Relaxed crystal structures

Ba2MgS3 (Pnma), relaxed in r2SCAN+rVV10:
{"group": "Pnma", "cell": {"a": 8.872, "b": 4.317, "c": 17.153}, "sites": [["Ba", "4c", 0.0823, 0.25, 0.2136], ["Ba", "4c", 0.2335, 0.25, 0.9547], ["Mg", "4c", 0.1233, 0.25, 0.6306], ["S", "4c", 0.0043, 0.25, 0.4011], ["S", "4c", 0.1785, 0.25, 0.7705], ["S", "4c", 0.3722, 0.25, 0.5722]]}

Mg2HgS3 (Fdd2), relaxed in r2SCAN+rVV10:
{"group": "Fdd2", "cell": {"a": 8.087, "b": 24.265, "c": 11.462}, "sites": [["Mg", "8a", 0, 0, 0], ["Mg", "8a", 0, 0, 0.4985], ["Mg", "16b", 0.0015, 0.1657, 0.4976], ["Hg", "16b", 0.0005, 0.3311, 0.4989], ["S", "16b", 0, 0.2454, 0.3683], ["S", "16b", 0.0102, 0.0811, 0.875], ["S", "16b", 0.0093, 0.4173, 0.8773]]}

Mg2HgS3 (Cmc21), relaxed in r2SCAN+rVV10:
{"group": "Cmc2_1", "cell": {"a": 12.15, "b": 7.019, "c": 6.601}, "sites": [["Mg", "8b", 0.1684, 0.3334, 0], ["Hg", "4a", 0, 0.1731, 0.5008], ["S", "8b", 0.1731, 0.3414, 0.37], ["S", "4a", 0, 0.1764, 0.8896]]}

Ba2ZnS3 (Pnma), relaxed in r2SCAN+rVV10:
{"group": "Pnma", "cell": {"a": 12.024, "b": 4.188, "c": 12.596}, "sites": [["Ba", "4c", 0.0114, 0.25, 0.1741], ["Ba", "4c", 0.1732, 0.25, 0.5184], ["Zn", "4c", 0.2551, 0.25, 0.804], ["S", "4c", 0.1354, 0.25, 0.9474], ["S", "4c", 0.2759, 0.25, 0.2091], ["S", "4c", 0.44, 0.25, 0.8602]]}

Hg2ZnS3 (Cmc21), relaxed in r2SCAN+rVV10:
{"group": "Cmc2_1", "cell": {"a": 12.095, "b": 7, "c": 6.593}, "sites": [["Hg", "8b", 0.1621, 0.1712, 0], ["Zn", "4a", 0, 0.3397, 0.4985], ["S", "4a", 0, 0.3581, 0.852], ["S", "8b", 0.1558, 0.1773, 0.3877]]}

Hg2ZnS3 (Cc), relaxed in r2SCAN+rVV10:
{"group": "Cc", "cell": {"a": 6.974, "b": 12.173, "c": 6.949, "beta": 108.94}, "sites": [["Hg", "4a", 0.0073, 0.0843, 0.0021], ["Hg", "4a", 0, 0.2573, 0.5], ["Zn", "4a", 0.0056, 0.4204, 0.0018], ["S", "4a", 0.3573, 0.4145, 0.114], ["S", "4a", 0.3853, 0.2368, 0.613], ["S", "4a", 0.3929, 0.0702, 0.1457]]}
